Relaxed point defects in MgBeSi2P4 (I-4)

Each is one defect in a periodic cell, named by the atoms that it adds and removes. Nearby atoms may have rearranged, and its site needn't be the most stable one. Unless it was free, the lattice is the bulk crystal's, which may come from another functional.

One interstitial P atom (Be6Mg6P25Si12, charge +2, atomic moments summing to 0.5 μB), loosely relaxed in r2SCAN:
49
Lattice="2.6838 -8.0515 -5.2093 2.6838 8.0515 -5.2093 8.0515 -2.6838 5.2093" pbc="T T T"
Be 5.343 -2.778 -7.772
Si 7.913 -0.242 -7.726
P 4.204 4.064 -6.653
P 6.66 -4.165 -6.595
P 9.52 -1.374 -6.635
P 4.195 -1.245 -6.601
P 6.62 1.23 -6.634
Si 5.374 -5.413 -5.29
Mg 8.003 -2.656 -5.201
Si 10.683 -0.105 -5.175
Si 5.393 0.022 -5.193
Mg 2.73 2.734 -5.182
Si 5.382 5.313 -5.209
Mg 2.714 7.982 -5.197
P 6.345 -7.032 -3.989
P 4.18 -4.153 -3.879
P 9.78 -3.816 -3.932
P 6.68 4.084 -3.867
P 6.656 -1.172 -3.785
P 12.151 -1.145 -3.846
P 4.128 1.235 -3.815
P 9.507 1.216 -3.837
P 4.032 6.426 -3.801
P 8.304 -6.481 -3.342
Be 8.257 -4.491 -2.761
Si 5.367 -2.625 -2.655
Be 2.723 -0.029 -2.667
Be 2.787 -5.323 -2.646
Si 10.937 -2.519 -2.566
Be 8.119 0.024 -2.601
Si 5.423 2.659 -2.637
Be 8.082 5.265 -2.633
P 9.276 -7.02 -1.452
P 6.812 -3.849 -1.421
P 3.87 -1.447 -1.43
P 9.354 -1.373 -1.401
P 1.504 1.305 -1.425
P 6.888 1.452 -1.424
P 9.362 3.895 -1.441
Mg 5.541 -0.146 -0.165
Mg 5.433 -5.415 -0.068
Mg 10.744 -5.403 -0.123
Si 8.147 -2.681 -0.021
Si 8.129 2.683 -0.017
P 9.38 -3.967 1.333
P 6.831 -1.559 1.385
P 9.288 1.414 1.446
Si 8.128 -5.404 2.565
Si 8.131 -0.164 2.562

One interstitial P atom (Be6Mg6P25Si12, charge -2, atomic moments summing to 0.3 μB), loosely relaxed in r2SCAN:
49
Lattice="2.6838 -8.0515 -5.2093 2.6838 8.0515 -5.2093 8.0515 -2.6838 5.2093" pbc="T T T"
Be 5.532 -2.455 -7.74
P 6.63 -4.054 -6.587
P 4.156 -1.188 -6.599
P 9.549 -1.21 -6.597
P 6.63 1.316 -6.601
P 4.057 4.071 -6.547
Si 5.433 -5.348 -5.169
Mg 8.084 -2.629 -5.183
Si 5.363 0.069 -5.204
Mg 2.718 -2.552 -5.106
P 6.74 -6.627 -3.87
P 9.512 -4.152 -3.87
P 4.113 -4.133 -3.824
P 6.593 -1.204 -3.829
P 12.021 -1.197 -3.831
P 4.05 1.259 -3.835
P 9.464 1.25 -3.804
P 6.536 4.129 -3.838
P 4.171 6.725 -3.816
Be 8.131 -5.421 -2.702
Si 10.74 -2.681 -2.667
Be 2.618 0.05 -2.659
Si 5.448 -7.976 -2.607
Be 2.686 -5.332 -2.582
Si 5.366 -2.69 -2.599
Be 8.041 0.002 -2.622
Si 5.321 2.692 -2.625
Si 10.729 2.697 -2.585
Be 7.912 5.237 -2.539
P 6.858 -4.104 -1.601
P 9.239 -1.5 -1.47
P 3.786 -1.415 -1.531
P 1.535 1.481 -1.365
P 6.82 1.451 -1.445
P 9.266 3.956 -1.389
P 9.288 -6.614 -1.299
Mg 5.333 -0.052 -0.163
Si 7.939 -2.836 -0.125
Si 8.088 -7.973 0.008
Mg 5.401 -5.295 0.003
Si 2.647 -2.633 -0.028
Si 8.111 2.646 0.027
Mg 10.483 -0.032 0.085
P 6.267 -1.995 1.02
P 7.715 -0.408 0.994
P 9.232 -3.838 1.412
P 9.557 1.765 1.508
Si 8.344 0.407 2.863
Mg 8.069 -2.633 5.162

One interstitial P atom (Be6Mg6P25Si12, charge -4, atomic moments summing to 0.3 μB), loosely relaxed in r2SCAN:
49
Lattice="2.6838 -8.0515 -5.2093 2.6838 8.0515 -5.2093 8.0515 -2.6838 5.2093" pbc="T T T"
Be 5.362 2.703 -7.771
Be 5.704 -2.377 -7.526
P 9.555 -1.257 -6.589
P 6.649 1.345 -6.571
P 4.039 4.062 -6.556
P 6.678 -4.073 -6.473
P 4.18 -1.161 -6.546
Si 5.414 -5.383 -5.171
Mg 2.722 -2.604 -5.151
Si 5.34 0.121 -5.18
Mg 8.158 -2.68 -5.097
P 6.745 -6.647 -3.875
P 9.6 -4.247 -3.857
P 6.562 -1.222 -3.869
P 3.92 1.299 -3.909
P 4.103 -4.161 -3.817
P 12.015 -1.227 -3.816
P 9.453 1.219 -3.838
P 6.453 4.138 -3.824
P 4.164 6.763 -3.774
Be 8.147 -5.434 -2.701
Be 2.584 0.032 -2.688
Si 5.2 2.675 -2.665
Si 5.463 -7.972 -2.577
Si 5.365 -2.7 -2.607
Si 10.723 -2.716 -2.641
Be 7.957 0.007 -2.642
Si 10.709 2.67 -2.604
Be 7.961 5.142 -2.568
P 6.852 -4.108 -1.601
P 6.702 1.503 -1.602
P 9.197 -1.485 -1.467
P 3.756 -1.426 -1.539
P 1.481 1.466 -1.413
P 9.23 3.823 -1.353
P 9.326 -6.684 -1.347
Mg 5.346 -0.088 -0.207
Si 7.911 -2.845 -0.104
Si 8.104 -8 -0.01
Si 2.603 -2.62 -0.016
Mg 5.405 -5.214 0.072
Mg 10.364 0.087 0.059
Si 8.182 2.374 0.129
P 7.669 0.133 0.733
P 6.373 -1.948 1.11
P 9.239 -3.899 1.375
P 9.855 1.9 1.664
Si 8.468 0.476 2.712
Mg 8.021 -2.684 5.13

One interstitial Mg atom (Be6Mg7P24Si12, charge +2), loosely relaxed in r2SCAN:
49
Lattice="2.6838 -8.0515 -5.2093 2.6838 8.0515 -5.2093 8.0515 -2.6838 5.2093" pbc="T T T"
Be 5.357 -2.679 -7.762
Si 7.95 0.095 -7.674
P 4.073 4.07 -6.664
P 6.609 -4.084 -6.572
P 4.139 -1.245 -6.581
P 9.466 -1.228 -6.534
P 6.52 1.332 -6.533
Si 5.251 5.304 -5.278
Mg 2.738 -7.989 -5.155
Si 5.368 -5.371 -5.217
Mg 2.697 -2.685 -5.192
Si 5.337 0.005 -5.155
Mg 8.029 -2.688 -5.131
P 6.604 4.155 -3.858
P 6.635 -6.667 -3.825
P 4.124 -4.153 -3.795
P 9.486 -4.129 -3.79
P 6.617 -1.202 -3.766
P 11.992 -1.226 -3.792
P 9.487 1.237 -3.828
P 4.107 1.256 -3.767
P 4.108 6.601 -3.77
Be 2.67 -5.356 -2.623
Be 8.071 -5.39 -2.616
Si 5.387 -2.701 -2.593
Si 10.737 -2.675 -2.577
Be 2.671 0.036 -2.586
Be 8.098 0 -2.624
Si 5.356 2.738 -2.595
Be 8.159 5.292 -2.489
P 6.996 1.61 -1.539
P 9.288 -6.775 -1.397
P 6.837 -3.962 -1.415
P 3.903 -1.428 -1.363
P 9.28 -1.411 -1.387
P 1.448 1.442 -1.41
P 9.381 3.976 -1.337
Mg 5.595 0.191 -0.323
Si 8.095 -8.021 0.021
Mg 5.401 -5.351 0.008
Si 8.059 -2.695 -0.022
Mg 10.717 -0.009 0.033
Si 8.104 2.752 0.04
Mg 4.216 -1.268 1.283
P 9.321 -3.889 1.399
P 6.782 -1.409 1.352
P 9.33 1.478 1.412
Si 8.048 -5.344 2.572
Si 8.056 0.044 2.614

One interstitial Si atom (Be6Mg6P24Si13, charge +4), loosely relaxed in r2SCAN:
49
Lattice="2.6838 -8.0515 -5.2093 2.6838 8.0515 -5.2093 8.0515 -2.6838 5.2093" pbc="T T T"
Be 5.306 -2.645 -7.752
Si 7.974 -0.047 -7.717
Be 5.307 2.65 -7.739
P 6.512 -4.084 -6.576
P 6.578 1.294 -6.554
P 4.197 4.181 -6.568
P 4.094 -1.25 -6.545
P 9.474 -1.24 -6.549
Si 5.288 -5.362 -5.245
Mg 8.056 -2.736 -5.222
Si 5.318 0.04 -5.19
Si 10.718 0.006 -5.161
Mg 13.313 -2.71 -5.148
Mg 7.99 2.722 -5.144
Mg 2.729 2.774 -5.139
Si 5.334 5.38 -5.05
P 6.594 -1.262 -3.859
P 6.571 -6.61 -3.78
P 4.025 -4.212 -3.771
P 4.06 1.218 -3.762
P 9.494 1.31 -3.801
P 9.419 -4.112 -3.73
P 11.955 -1.211 -3.749
P 6.584 4.113 -3.697
P 4.039 6.616 -3.745
Si 5.309 -2.775 -2.675
Be 8.206 0.028 -2.727
Si 10.731 -2.685 -2.569
Si 5.231 2.691 -2.551
Be 8.063 -5.345 -2.548
Be 2.656 0.091 -2.511
Si 10.687 2.691 -2.473
Be 7.938 5.368 -2.523
P 1.334 1.412 -1.361
P 9.23 -6.745 -1.33
P 6.799 -3.934 -1.344
P 9.325 -1.396 -1.301
Mg 6.759 -1.186 -1.339
P 9.156 3.907 -1.348
P 3.951 -1.321 -1.217
P 6.624 1.398 -1.179
Mg 10.678 -5.322 0.072
Si 8.12 -2.736 0.109
Si 8.001 2.699 0.148
Si 5.201 0.119 0.195
P 6.637 -1.332 1.398
P 9.294 1.477 1.461
P 9.273 -3.888 1.578
Si 8.007 0.099 2.671

One interstitial Si atom (Be6Mg6P24Si13, charge +3, atomic moments summing to 0.3 μB), relaxed in r2SCAN:
49
Lattice="2.6838 -8.0515 -5.2093 2.6838 8.0515 -5.2093 8.0515 -2.6838 5.2093" pbc="T T T"
Be 5.312 -2.639 -7.762
Si 7.981 -0.001 -7.742
Be 5.302 2.669 -7.732
P 6.496 -4.073 -6.568
P 4.111 -1.229 -6.564
P 9.478 -1.232 -6.586
P 6.579 1.309 -6.548
P 4.184 4.158 -6.523
Si 5.226 -5.317 -5.235
Mg 8.049 -2.707 -5.23
Mg 13.322 -2.704 -5.165
Si 5.326 0.048 -5.178
Si 10.711 0.01 -5.177
Mg 8.005 2.732 -5.135
Mg 2.709 2.757 -5.114
Si 5.346 5.382 -5.044
P 6.498 -6.513 -3.809
P 3.975 -4.16 -3.769
P 6.59 -1.255 -3.834
P 11.963 -1.201 -3.765
P 9.493 1.298 -3.788
P 9.422 -4.098 -3.746
P 4.056 1.211 -3.746
P 6.581 4.106 -3.682
P 4.047 6.63 -3.75
Be 8.189 0.035 -2.688
Be 8.031 -5.325 -2.572
Si 5.271 -2.746 -2.647
Si 10.734 -2.671 -2.581
Be 7.97 5.37 -2.551
Be 2.68 0.055 -2.488
Si 5.226 2.684 -2.524
Si 10.721 2.677 -2.479
P 9.209 -6.764 -1.388
P 1.335 1.419 -1.384
P 9.174 3.902 -1.363
P 6.809 -3.929 -1.343
P 9.331 -1.421 -1.29
Mg 6.762 -1.203 -1.279
P 3.968 -1.312 -1.187
P 6.596 1.385 -1.15
Mg 10.689 -5.35 -0.011
Si 7.994 2.699 0.13
Si 8.178 -2.796 0.154
Si 5.177 0.116 0.299
P 6.698 -1.422 1.327
P 9.278 1.48 1.46
P 9.382 -3.978 1.568
Si 7.982 0.054 2.621

P in place of one Mg atom (Be6Mg5P25Si12, charge +3), relaxed in r2SCAN:
48
Lattice="2.6838 -8.0515 -5.2093 2.6838 8.0515 -5.2093 8.0515 -2.6838 5.2093" pbc="T T T"
Be 5.282 -2.689 -7.816
P 6.49 -4.18 -6.64
P 4.142 -1.283 -6.596
P 9.425 -1.286 -6.643
P 6.578 1.287 -6.568
P 4.161 4.075 -6.632
Mg 7.969 -2.733 -5.227
Si 5.35 -0.012 -5.182
Mg 2.703 2.672 -5.211
Si 5.335 -5.376 -5.118
Mg 8.044 2.707 -5.141
P 12.083 -1.338 -3.942
P 3.984 6.694 -3.938
P 6.652 -6.6 -3.822
P 4.1 -4.117 -3.787
P 9.443 -4.139 -3.814
P 6.636 -1.23 -3.807
P 4.087 1.227 -3.781
P 9.542 1.181 -3.793
P 6.548 4.22 -3.769
Si 5.343 -7.962 -2.603
Be 2.754 -5.381 -2.62
Be 8.024 -5.351 -2.596
Si 10.736 -2.767 -2.597
Si 5.397 -2.68 -2.587
Be 2.689 -0.058 -2.588
Be 8.085 -0.028 -2.627
Si 5.342 2.691 -2.603
P 6.944 1.526 -1.475
P 9.262 -6.781 -1.428
P 6.82 -3.959 -1.377
P 3.959 -1.388 -1.401
P 9.329 -1.419 -1.433
P 1.351 1.323 -1.29
P 9.379 4.019 -1.288
Si 8.037 -8.058 -0.104
Si 2.698 -2.657 -0.09
Mg 5.449 0.075 -0.058
Mg 10.731 -5.393 -0.004
Si 8.085 -2.691 -0.029
Si 8.057 2.682 0.094
P 6.789 -1.462 1.348
P 9.343 -3.899 1.384
P 9.321 1.399 1.425
Si 8.156 -5.376 2.575
Be 5.359 -2.604 2.59
Si 7.965 -0.02 2.591
P 8.043 -2.686 5.189

P in place of one Mg atom (Be6Mg5P25Si12, charge +2, atomic moments summing to 0.4 μB), relaxed in r2SCAN:
48
Lattice="2.6838 -8.0515 -5.2093 2.6838 8.0515 -5.2093 8.0515 -2.6838 5.2093" pbc="T T T"
P 5.373 -0.001 -10.365
Be 5.325 -2.704 -7.823
P 6.508 -4.185 -6.633
P 4.145 -1.263 -6.635
P 9.439 -1.275 -6.629
P 6.575 1.269 -6.622
P 4.168 4.07 -6.623
Mg 7.979 -2.727 -5.232
Si 5.355 -0.005 -5.206
Mg 2.701 2.68 -5.196
Si 5.323 -5.397 -5.144
P 11.969 -1.228 -3.931
P 4.087 6.561 -3.92
P 6.631 -6.612 -3.82
P 4.093 -4.12 -3.812
P 9.451 -4.128 -3.815
P 6.644 -1.215 -3.821
P 4.102 1.223 -3.784
P 9.487 1.259 -3.776
P 6.63 4.157 -3.768
Si 5.339 -8.025 -2.626
Be 2.709 -5.378 -2.646
Be 8.029 -5.354 -2.61
Si 5.393 -2.673 -2.618
Si 10.729 -2.711 -2.616
Be 2.683 -0.053 -2.591
Be 8.076 0.003 -2.609
Si 5.366 2.681 -2.598
P 9.245 -6.781 -1.42
P 6.823 -3.943 -1.405
P 3.954 -1.412 -1.406
P 9.315 -1.409 -1.415
P 6.921 1.508 -1.423
P 1.339 1.309 -1.311
P 9.404 4.048 -1.282
Si 7.979 -8.008 -0.061
Si 2.749 -2.716 -0.057
Mg 5.36 -5.357 0.004
Mg 10.738 -5.377 -0.036
Si 8.075 -2.688 -0.022
Mg 5.422 0.054 -0.044
Si 8.078 2.703 0.088
P 9.343 -3.906 1.379
P 6.777 -1.466 1.36
P 9.311 1.405 1.437
Si 8.143 -5.355 2.607
Be 5.382 -2.625 2.618
Si 7.967 -0.027 2.607

P in place of one Be atom (Be5Mg6P25Si12, charge +3), relaxed in r2SCAN:
48
Lattice="2.6838 -8.0515 -5.2093 2.6838 8.0515 -5.2093 8.0515 -2.6838 5.2093" pbc="T T T"
Be 5.375 -2.707 -7.802
P 6.577 -4.103 -6.579
P 4.172 -1.252 -6.619
P 9.511 -1.254 -6.596
P 6.628 1.28 -6.557
P 4.111 4.068 -6.549
Si 5.356 -5.434 -5.256
Mg 8.045 -2.68 -5.208
Si 5.295 0.004 -5.158
P 4.079 -4.104 -3.871
P 12.025 -1.256 -3.872
P 6.627 -6.572 -3.826
P 9.509 -4.108 -3.847
P 6.609 -1.234 -3.827
P 4.085 1.224 -3.762
P 9.469 1.188 -3.815
P 4.111 6.566 -3.799
P 6.632 4.118 -3.744
Si 5.423 -8.068 -2.673
P 2.686 -5.365 -2.611
Be 8.059 -5.324 -2.642
Be 2.659 -0.016 -2.6
Be 8.026 -0.016 -2.593
Si 5.356 2.665 -2.555
Si 10.718 -2.717 -2.549
Si 5.372 -2.642 -2.539
P 9.282 -6.764 -1.465
P 6.822 -3.944 -1.422
P 3.882 -1.425 -1.388
P 9.271 -1.428 -1.408
P 1.431 1.413 -1.44
P 6.825 1.41 -1.39
P 9.294 3.915 -1.403
Si 8.059 -7.972 -0.056
Mg 10.668 -5.314 -0.08
Mg 0.077 -0.067 -0.062
Si 8.037 -2.682 -0.003
Mg 5.367 -0.002 -0.001
Si 8.063 2.668 -0.006
Mg 5.42 -5.294 0.067
Si 2.761 -2.695 0.058
Mg 10.672 -0.078 0.073
P 9.307 -3.918 1.388
P 6.785 -1.454 1.385
P 9.323 1.475 1.401
Si 8.021 -5.361 2.538
Be 5.395 -2.675 2.607
Si 8.05 0.003 2.567

P in place of one Be atom (Be5Mg6P25Si12, charge +1), relaxed in r2SCAN:
48
Lattice="2.6838 -8.0515 -5.2093 2.6838 8.0515 -5.2093 8.0515 -2.6838 5.2093" pbc="T T T"
Be 5.369 -2.712 -7.794
Si 8.206 -0.162 -7.807
P 5.361 2.724 -7.602
P 3.913 4.281 -6.653
P 6.586 -4.131 -6.578
P 9.626 -1.366 -6.562
P 4.145 -1.287 -6.581
P 6.784 1.039 -6.639
Si 5.365 -5.456 -5.209
Mg 8.051 -2.695 -5.201
Si 5.404 -0.043 -5.208
Mg 8.03 2.653 -5.24
Si 5.328 5.364 -5.235
P 4.134 1.236 -3.863
P 6.604 4.122 -3.864
P 6.651 -6.636 -3.804
P 4.075 -4.165 -3.832
P 9.491 -4.116 -3.795
P 6.619 -1.266 -3.79
P 12.062 -1.2 -3.783
P 9.45 1.242 -3.818
P 4.132 6.555 -3.785
Be 2.684 0.005 -2.66
Be 8.049 -5.358 -2.607
Si 5.36 -2.689 -2.557
Be 8.052 0.006 -2.607
Si 5.369 2.683 -2.617
Si 10.744 -2.698 -2.541
P 9.286 -6.779 -1.418
P 6.811 -3.956 -1.397
P 3.876 -1.43 -1.423
P 9.285 -1.406 -1.408
P 1.453 1.4 -1.442
P 6.838 1.446 -1.415
P 9.201 4.07 -1.38
Mg 5.367 0.011 -0.058
Si 8.079 -8.001 0.007
Mg 10.671 -5.349 0.015
Si 8.034 -2.653 -0.026
Mg 0.074 -0.016 0.018
Mg 10.716 0.008 0.008
Si 8.047 2.716 -0.001
P 9.263 -3.874 1.375
P 6.779 -1.426 1.357
P 9.313 1.473 1.392
Be 5.373 -2.674 2.546
Si 7.901 -5.216 2.578
Si 8.05 0.006 2.58

Mg in place of one P atom (Be6Mg7P23Si12, charge +1), relaxed in r2SCAN:
48
Lattice="2.6838 -8.0515 -5.2093 2.6838 8.0515 -5.2093 8.0515 -2.6838 5.2093" pbc="T T T"
Be 5.453 -2.607 -7.76
Mg 5.922 0.693 -7.438
P 9.625 -1.318 -6.648
P 4.021 4.101 -6.576
P 6.637 -4.016 -6.525
P 4.283 -1.078 -6.507
Mg 7.724 2.252 -5.408
Si 5.435 -5.374 -5.209
Mg 2.793 -2.634 -5.21
Si 5.371 5.31 -5.217
Mg 8.097 -2.569 -5.147
Mg 2.641 2.638 -5.105
Si 5.47 0.264 -4.913
P 6.835 -6.557 -3.932
P 9.441 1.16 -3.881
P 6.636 4.011 -3.895
P 4.161 -4.189 -3.759
P 9.52 -4.07 -3.773
P 12.042 -1.24 -3.802
P 4.243 6.628 -3.791
P 6.628 -1.221 -3.701
P 4.013 1.255 -3.595
Be 2.343 -4.864 -2.951
Si 5.64 -7.992 -2.658
Be 8.076 -5.304 -2.595
Be 8.082 -0.022 -2.554
Si 10.65 2.672 -2.649
Si 5.378 -2.698 -2.526
Si 10.742 -2.65 -2.516
Be 2.621 -0.024 -2.516
Si 5.354 2.725 -2.523
P 9.34 -6.731 -1.398
P 3.882 -1.468 -1.383
P 1.445 1.464 -1.362
P 6.876 1.457 -1.388
P 9.261 3.951 -1.418
P 6.715 -4.073 -1.315
P 9.251 -1.46 -1.329
Si 8.103 -8.032 -0.061
Mg 0.056 -0.076 -0.067
Mg 5.449 -0.06 -0.094
Si 8.019 -2.771 0.03
Si 8.067 2.714 0.035
P 9.316 -3.963 1.42
P 6.824 -1.463 1.396
P 9.352 1.531 1.45
Be 5.403 -2.742 2.531
Si 8.08 0.029 2.605

Mg in place of one P atom (Be6Mg7P23Si12, charge +3), loosely relaxed in r2SCAN:
48
Lattice="2.6838 -8.0515 -5.2093 2.6838 8.0515 -5.2093 8.0515 -2.6838 5.2093" pbc="T T T"
Be 5.41 -2.656 -7.729
Mg 5.968 0.666 -7.549
P 9.645 -1.358 -6.551
P 4.008 4.138 -6.576
P 6.628 -4.047 -6.534
P 4.253 -1.116 -6.542
Mg 7.802 2.393 -5.347
Si 5.381 -5.377 -5.236
Mg 2.767 -2.642 -5.186
Mg 8.062 -2.64 -5.116
Si 5.42 0.115 -4.986
P 9.433 1.177 -3.855
P 6.624 4.077 -3.872
P 6.734 -6.515 -3.805
P 12.031 -1.239 -3.781
P 4.214 6.636 -3.765
P 4.159 -4.188 -3.743
P 9.513 -4.087 -3.749
P 6.652 -1.208 -3.71
P 4.07 1.29 -3.703
Be 2.346 -4.875 -2.921
Si 5.843 -8.256 -2.811
Si 10.65 2.702 -2.656
Be 2.657 -0.017 -2.589
Be 8.112 -5.303 -2.534
Si 5.384 -2.686 -2.531
Si 10.711 -2.641 -2.514
Be 8.067 0.004 -2.535
Si 5.366 2.724 -2.537
P 9.343 -6.742 -1.382
P 3.892 -1.421 -1.403
P 1.467 1.437 -1.405
P 6.839 1.467 -1.358
P 9.253 3.946 -1.403
P 6.733 -4.032 -1.318
P 9.234 -1.438 -1.336
Si 2.708 -2.727 -0.058
Si 8.121 -8 -0.017
Si 8.019 -2.73 0.037
Mg 5.43 -0.046 -0.042
Mg 10.674 -0.018 0.07
Si 8.059 2.718 0.052
P 9.308 -3.936 1.406
P 6.813 -1.448 1.423
P 9.342 1.524 1.45
Be 5.425 -2.76 2.529
Si 8.083 0.03 2.611
Mg 8.079 -2.719 5.106

Mg in place of one P atom (Be6Mg7P23Si12, charge -1), loosely relaxed in r2SCAN:
48
Lattice="2.6838 -8.0515 -5.2093 2.6838 8.0515 -5.2093 8.0515 -2.6838 5.2093" pbc="T T T"
Be 5.42 -2.611 -7.772
Mg 5.908 0.7 -7.381
P 9.62 -1.345 -6.7
P 3.994 4.112 -6.664
P 6.617 -4.043 -6.544
P 4.276 -1.063 -6.535
Mg 7.525 2.216 -5.555
Mg 2.762 -2.622 -5.261
Si 5.389 -5.352 -5.194
Mg 8.076 -2.567 -5.178
Mg 2.688 2.637 -5.162
Si 5.289 5.303 -5.246
Si 5.534 0.196 -4.897
P 6.77 -6.574 -3.923
P 9.355 1.191 -3.944
P 6.591 4.008 -3.932
P 4.113 -4.106 -3.85
P 9.511 -4.073 -3.796
P 12.03 -1.146 -3.807
P 4.18 6.635 -3.813
P 6.617 -1.292 -3.647
P 4.022 1.221 -3.633
Be 2.541 -5.083 -2.692
Si 10.626 2.655 -2.681
Si 5.594 -8.039 -2.61
Be 8.062 -5.338 -2.61
Si 10.772 -2.614 -2.578
Be 8.08 -0.025 -2.578
Si 5.338 2.711 -2.557
Si 5.37 -2.778 -2.527
Be 2.622 -0.047 -2.544
P 9.309 -6.762 -1.417
P 3.87 -1.505 -1.388
P 9.253 -1.461 -1.357
P 1.438 1.438 -1.374
P 6.846 1.441 -1.399
P 9.241 3.948 -1.437
P 6.703 -4.139 -1.299
Si 8.045 -8.061 -0.073
Mg 5.394 -0.057 -0.092
Si 8.007 -2.781 -0.014
Si 8.051 2.706 0.01
Mg 10.71 5.343 -0.042
P 9.288 -3.966 1.384
P 6.806 -1.475 1.361
P 9.339 1.499 1.42
Be 5.379 -2.758 2.502
Si 8.064 0.005 2.594

Mg in place of one P atom (Be6Mg7P23Si12, charge +2, atomic moments summing to 0.5 μB), relaxed in r2SCAN:
48
Lattice="2.6838 -8.0515 -5.2093 2.6838 8.0515 -5.2093 8.0515 -2.6838 5.2093" pbc="T T T"
Be 5.432 -2.629 -7.748
Mg 5.937 0.668 -7.499
P 9.642 -1.342 -6.605
P 4.016 4.121 -6.574
P 6.635 -4.028 -6.533
P 4.263 -1.1 -6.523
Mg 7.771 2.325 -5.383
Si 5.412 -5.368 -5.219
Mg 2.78 -2.643 -5.193
Si 5.383 5.321 -5.238
Mg 8.085 -2.601 -5.136
Si 5.434 0.174 -4.949
P 6.795 -6.537 -3.883
P 9.44 1.169 -3.869
P 6.635 4.043 -3.887
P 9.516 -4.078 -3.763
P 12.035 -1.24 -3.792
P 4.226 6.631 -3.783
P 4.161 -4.191 -3.745
P 6.642 -1.217 -3.705
P 4.04 1.275 -3.65
Be 2.343 -4.87 -2.934
Si 5.718 -8.108 -2.708
Si 10.651 2.687 -2.65
Be 8.094 -5.304 -2.571
Be 2.638 -0.022 -2.553
Si 5.38 -2.692 -2.524
Si 10.723 -2.645 -2.517
Be 8.073 -0.006 -2.546
Si 5.361 2.727 -2.533
P 9.341 -6.734 -1.389
P 3.887 -1.442 -1.391
P 1.462 1.452 -1.38
P 6.853 1.462 -1.374
P 9.255 3.945 -1.41
P 6.727 -4.054 -1.318
P 9.243 -1.446 -1.332
Mg 5.44 -0.058 -0.064
Si 8.112 -8.018 -0.042
Si 8.019 -2.75 0.032
Si 8.061 2.712 0.044
Mg 10.682 -0.026 0.086
P 9.311 -3.95 1.412
P 6.825 -1.455 1.413
P 9.347 1.529 1.453
Be 5.419 -2.752 2.529
Si 8.083 0.031 2.614
Mg 8.094 -2.741 5.121

Be in place of one P atom (Be7Mg6P23Si12, charge +1), loosely relaxed in r2SCAN:
48
Lattice="2.6838 -8.0515 -5.2093 2.6838 8.0515 -5.2093 8.0515 -2.6838 5.2093" pbc="T T T"
Be 5.473 -2.694 -7.826
Be 6.176 0.472 -6.847
P 9.543 -1.28 -6.666
P 4.442 -0.974 -6.644
P 4.062 4.084 -6.635
P 6.635 -4.037 -6.525
Mg 7.765 2.329 -5.394
Mg 2.842 -2.541 -5.318
Si 5.391 5.279 -5.26
Si 5.385 -5.366 -5.217
Mg 2.662 2.67 -5.154
Mg 2.72 7.999 -5.224
Mg 8.103 -2.599 -5.149
Si 5.421 0.219 -4.85
P 9.437 1.198 -3.887
P 6.65 4.018 -3.893
P 4.18 6.521 -3.886
P 6.665 -6.576 -3.845
P 4.139 -4.099 -3.83
P 9.537 -4.081 -3.765
P 12.049 -1.214 -3.846
P 6.645 -1.224 -3.693
P 4.001 1.291 -3.595
Be 2.428 -4.97 -2.939
Si 5.4 -8.071 -2.695
Be 8.057 -5.335 -2.596
Si 10.774 -2.599 -2.577
Be 8.085 0.005 -2.552
Si 5.38 -2.696 -2.526
Be 2.618 -0.018 -2.514
Si 5.375 2.733 -2.517
P 9.336 -6.722 -1.395
P 3.904 -1.446 -1.379
P 6.851 1.444 -1.359
P 1.417 1.454 -1.371
P 9.281 3.955 -1.422
P 6.735 -4.061 -1.331
P 9.272 -1.448 -1.348
Si 8.073 -8.024 -0.067
Si 8.023 -2.742 0.013
Mg 5.385 -0.01 -0.009
Si 8.078 2.715 0.027
P 9.341 -3.938 1.377
P 6.806 -1.462 1.387
P 9.341 1.498 1.44
Si 7.997 -5.362 2.534
Be 5.387 -2.727 2.539
Si 8.051 0.02 2.599

Be in place of one P atom (Be7Mg6P23Si12, charge +3), loosely relaxed in r2SCAN:
48
Lattice="2.6838 -8.0515 -5.2093 2.6838 8.0515 -5.2093 8.0515 -2.6838 5.2093" pbc="T T T"
Be 5.421 -2.719 -7.741
Be 5.7 0.052 -7.723
P 4.244 -1.108 -6.584
P 4.038 4.17 -6.579
P 6.646 -4.067 -6.526
P 9.607 -1.321 -6.545
Mg 7.849 2.404 -5.414
Si 5.393 -5.366 -5.191
Mg 2.753 -2.65 -5.183
Mg 8.086 -2.653 -5.115
Si 5.434 0.092 -5.068
P 9.48 1.188 -3.865
P 6.645 4.094 -3.894
P 4.153 -4.128 -3.759
P 4.113 1.313 -3.776
P 6.675 -6.538 -3.75
P 9.512 -4.113 -3.745
P 12.109 -1.266 -3.672
P 6.669 -1.188 -3.746
P 4.206 6.623 -3.689
Be 2.473 -4.983 -2.788
Si 5.594 -8.108 -2.593
Be 2.677 0.01 -2.615
Be 8.068 0.039 -2.561
Si 5.387 2.729 -2.558
Be 8.085 -5.32 -2.532
Si 5.382 -2.65 -2.544
Si 10.67 -2.627 -2.526
P 9.354 -6.754 -1.376
P 3.905 -1.363 -1.399
P 1.497 1.458 -1.403
P 6.841 1.468 -1.367
P 9.268 3.977 -1.403
P 6.747 -3.983 -1.334
P 9.221 -1.405 -1.347
Si 2.727 -2.697 -0.07
Mg 0.07 -0.024 -0.085
Si 8.161 -8.032 -0.001
Si 8.011 -2.692 0.035
Mg 5.401 0.015 0.016
Mg 10.687 0.01 0.037
Si 8.074 2.721 0.035
P 9.321 -3.896 1.385
P 6.806 -1.424 1.428
P 9.348 1.516 1.437
Si 7.995 -5.319 2.546
Be 5.408 -2.713 2.538
Si 8.092 0.033 2.609
